Relaxed surfaces of Cu2CdSiS4 (P-42m)

Miller indices refer to the conventional cell with roughly a = 5.5 Å, c = 5.2 Å. A slab's termination, or an adsorbate's site, needn't be the most stable one. Unless it was free, the lattice is the bulk crystal's, which may come from another functional.

A (001) slab (3 Cd, 6 Cu, 12 S and 3 Si atoms), relaxed in r2SCAN:
24
Lattice="5.4043 0 0 0 5.4043 0 0 0 30.1663" pbc="T T F"
Cu 0 2.702 8.254
S 3.713 1.434 8.437
S 1.691 3.971 8.437
Cd 0 0 9.692
Si 2.702 2.702 9.861
S 1.465 1.483 11.157
S 3.939 3.921 11.157
Cu 2.702 0 12.446
Cu 0 2.702 12.465
S 3.9 1.496 13.751
S 1.504 3.908 13.751
Cd 0 0 15.083
Si 2.702 2.702 15.083
S 1.496 1.504 16.415
S 3.908 3.9 16.415
Cu 2.702 0 17.701
Cu 0 2.702 17.72
S 3.921 1.465 19.009
S 1.483 3.939 19.009
Si 2.702 2.702 20.305
Cd 0 0 20.474
S 1.434 1.691 21.73
S 3.971 3.713 21.73
Cu 2.702 0 21.912

A (001) slab (3 Cd, 6 Cu, 12 S and 3 Si atoms), relaxed in r2SCAN with the first 8 atoms held:
24
Lattice="5.4043 0 0 0 5.4043 0 0 0 28.8668" pbc="T T F"
Cu 2.702 0 12.452
Cu 0 2.702 12.452
S 3.905 1.499 13.752
S 1.499 3.905 13.752
Cd 0 0 15.083
Si 2.702 2.702 15.083
S 1.499 1.499 16.415
S 3.905 3.905 16.415
Cu 2.702 0 7.531
Cu 0 2.702 7.531
S 3.853 1.551 8.356
S 1.551 3.853 8.356
Cd 0 0 9.644
Si 2.702 2.702 9.919
S 1.45 1.45 11.124
S 3.955 3.955 11.124
Cu 2.702 0 17.819
Cu 0 2.702 17.819
S 3.943 1.461 19.019
S 1.461 3.943 19.019
Si 2.702 2.702 20.377
Cd 0 0 20.64
S 1.569 1.569 21.697
S 3.836 3.836 21.697
